Relaxed crystal structures

ZrPdSi (Pnma), relaxed in r2SCAN:
{"group": "Pnma", "cell": {"a": 6.637, "b": 3.898, "c": 7.614}, "sites": [["Zr", "4c", 0.026, 0.25, 0.1807], ["Pd", "4c", 0.1427, 0.25, 0.5616], ["Si", "4c", 0.2612, 0.25, 0.8774]]}

ZrPdSi (Pnma), relaxed in PBEsol:
{"group": "Pnma", "cell": {"a": 6.58, "b": 3.871, "c": 7.569}, "sites": [["Zr", "4c", 0.0265, 0.25, 0.18], ["Pd", "4c", 0.1429, 0.25, 0.5612], ["Si", "4c", 0.2617, 0.25, 0.8768]]}

ZrAgBe (Cmcm), relaxed in r2SCAN:
{"group": "Cmcm", "cell": {"a": 3.326, "b": 15.488, "c": 3.744}, "sites": [["Zr", "4c", 0, 0.0986, 0.25], ["Ag", "4c", 0, 0.2965, 0.25], ["Be", "4c", 0, 0.4644, 0.25]]}

Zr3ZnGa3 (Cmcm), relaxed in r2SCAN:
{"group": "Cmcm", "cell": {"a": 3.863, "b": 10.143, "c": 13.131}, "sites": [["Zr", "8f", 0, 0.299, 0.1015], ["Zr", "4c", 0, 0.0077, 0.25], ["Zn", "4a", 0, 0, 0], ["Ga", "8f", 0, 0.5857, 0.1004], ["Ga", "4c", 0, 0.735, 0.25]]}
